Relaxed surfaces of Nb2TcSe (P4/nmm)

Miller indices refer to the conventional cell with roughly a = 3.3 Å, c = 13.6 Å. A slab's termination, or an adsorbate's site, needn't be the most stable one. Unless it was free, the lattice is the bulk crystal's, which may come from another functional.

A (001) slab (4 Nb, 2 Se and 2 Tc atoms), relaxed in r2SCAN:
8
Lattice="3.2657 0 0 0 3.2657 0 0 0 25.2649" pbc="T T F"
Se 2.449 2.449 7.396
Nb 0.816 0.816 8.667
Tc 2.449 2.449 10.31
Nb 0.816 0.816 11.775
Nb 2.449 2.449 13.49
Tc 0.816 0.816 14.955
Nb 2.449 2.449 16.598
Se 0.816 0.816 17.868
